Relaxed structures from a DFT study of HCl adsorbed on bare θ-TaN(0001), ending in Ta

They can include metastable forms and reference structures, such as a clean host or a free molecule. Learned potentials proposed many of the starting structures, and made any amorphous part.

A slab (ClHN36Ta48), relaxed in vdW-DF2 with the first 36 atoms held:
86
Lattice="10.427 0 0 -5.2135 9.03 0 0 0 26.7098" pbc="T T F"
Ta 0 0 5.136
Ta 5.214 0 5.136
Ta 2.606 1.505 5.136
Ta 7.82 1.505 5.136
Ta 0 3.01 5.136
Ta 5.214 3.01 5.136
Ta -2.606 4.515 5.136
Ta 2.606 4.515 5.136
Ta 0 6.02 5.136
Ta 5.213 6.02 5.136
Ta -2.606 7.525 5.136
Ta 2.606 7.525 5.136
N 3.475 0 6.616
N 8.689 0 6.616
N 0.869 1.505 6.616
N 6.083 1.505 6.616
N -1.738 3.01 6.616
N 3.475 3.01 6.616
N 0.869 4.515 6.616
N 6.083 4.515 6.616
N -1.738 6.02 6.616
N 3.475 6.02 6.616
N -4.345 7.525 6.616
N 0.869 7.525 6.616
Ta 0 0 8.095
Ta 5.214 0 8.095
Ta 2.606 1.505 8.095
Ta 7.82 1.505 8.095
Ta 0 3.01 8.095
Ta 5.214 3.01 8.095
Ta -2.606 4.515 8.095
Ta 2.606 4.515 8.095
Ta 0 6.02 8.095
Ta 5.213 6.02 8.095
Ta -2.606 7.525 8.095
Ta 2.606 7.525 8.095
N 8.69 -0.001 9.577
N 0.867 1.506 9.578
N 6.081 1.503 9.576
N -1.74 3.012 9.578
N 3.475 3.008 9.577
N 0.867 4.517 9.578
N 6.085 4.514 9.578
N -1.738 6.02 9.584
N 3.477 6.019 9.576
N -4.343 7.524 9.578
N 0.867 7.522 9.578
N -1.74 9.027 9.578
Ta 0 0.003 11.062
Ta 2.603 1.506 11.062
Ta 7.818 1.504 11.059
Ta -0.004 3.016 11.062
Ta 5.213 3.006 11.059
Ta -2.608 4.517 11.073
Ta 2.609 4.516 11.059
Ta -0.002 6.021 11.072
Ta 5.22 6.02 11.062
Ta -2.606 7.523 11.071
Ta 2.61 7.522 11.059
Ta -0.004 9.024 11.061
N 3.47 0.006 12.509
N 0.862 1.512 12.507
N 6.079 1.495 12.499
N 3.474 3.007 12.509
N 8.68 3.006 12.506
N 0.875 4.519 12.505
N 6.078 4.502 12.507
N 3.484 6.016 12.499
N -4.349 7.532 12.509
N 0.88 7.52 12.506
N 3.477 9.029 12.509
N -1.74 6.022 12.556
Ta 5.25 0.033 14.01
Ta 2.616 1.507 14.021
Ta 7.837 1.504 14.015
Ta 0.004 2.998 14.009
Ta 5.206 3.004 14.015
Ta 2.595 4.499 14.015
Ta 7.779 4.456 14.039
Ta 0.072 6.024 14.039
Ta 5.164 6.005 14.011
Ta 2.611 7.525 14.014
Ta -2.637 7.576 14.026
Ta 5.202 9.022 14.022
H 1.724 0.024 15.097
Cl -1.739 5.996 15.924

A slab (ClHN36Ta48), relaxed in RPBE with the first 36 atoms held:
86
Lattice="10.2676 0 0 -5.1338 8.892 0 0 0 26.3016" pbc="T T F"
Ta 0 0 5.058
Ta 5.134 0 5.058
Ta 2.566 1.482 5.058
Ta 7.7 1.482 5.058
Ta 0 2.964 5.058
Ta 5.134 2.964 5.058
Ta -2.566 4.446 5.058
Ta 2.566 4.446 5.058
Ta 0 5.928 5.058
Ta 5.134 5.928 5.058
Ta -2.566 7.41 5.058
Ta 2.566 7.41 5.058
N 3.422 0 6.515
N 8.556 0 6.515
N 0.856 1.482 6.515
N 5.99 1.482 6.515
N -1.712 2.964 6.515
N 3.422 2.964 6.515
N 0.856 4.446 6.515
N 5.99 4.446 6.515
N -1.712 5.928 6.515
N 3.422 5.928 6.515
N -4.278 7.41 6.515
N 0.856 7.41 6.515
Ta 0 0 7.971
Ta 5.134 0 7.971
Ta 2.566 1.482 7.971
Ta 7.7 1.482 7.971
Ta 0 2.964 7.971
Ta 5.134 2.964 7.971
Ta -2.566 4.446 7.971
Ta 2.566 4.446 7.971
Ta 0 5.928 7.971
Ta 5.134 5.928 7.971
Ta -2.566 7.41 7.971
Ta 2.566 7.41 7.971
N 0.854 1.482 9.432
N 5.988 1.48 9.43
N 3.421 2.962 9.431
N 8.554 2.966 9.431
N 0.854 4.448 9.431
N 5.991 4.445 9.431
N -1.712 5.928 9.437
N 3.424 5.927 9.43
N -4.276 7.409 9.432
N 0.854 7.407 9.431
N -1.713 8.889 9.432
N 3.423 8.891 9.431
Ta 0 0.002 10.893
Ta 2.564 1.483 10.892
Ta 7.699 1.481 10.889
Ta -0.003 2.968 10.892
Ta 5.134 2.961 10.89
Ta -2.568 4.448 10.901
Ta 2.568 4.446 10.889
Ta -0.001 5.929 10.901
Ta 5.139 5.928 10.892
Ta -2.566 7.408 10.901
Ta 2.569 7.408 10.889
Ta -0.003 8.887 10.891
N 3.421 0.006 12.323
N 0.849 1.488 12.322
N 5.988 1.474 12.314
N 3.422 2.963 12.322
N 8.551 2.96 12.32
N 0.86 4.447 12.32
N 5.983 4.436 12.321
N 3.428 5.923 12.315
N 0.866 7.409 12.32
N 5.983 7.414 12.323
N 3.422 8.891 12.322
N -1.712 5.928 12.362
Ta 5.167 0.029 13.788
Ta 2.571 1.478 13.798
Ta 7.716 1.482 13.793
Ta 0.002 2.956 13.788
Ta 5.126 2.958 13.793
Ta 2.556 4.432 13.793
Ta 7.666 4.4 13.813
Ta 0.057 5.933 13.813
Ta 5.09 5.914 13.79
Ta 2.572 7.41 13.792
Ta -2.594 7.457 13.804
Ta 5.132 8.886 13.799
H 1.702 0.016 14.896
Cl -1.714 5.907 15.667
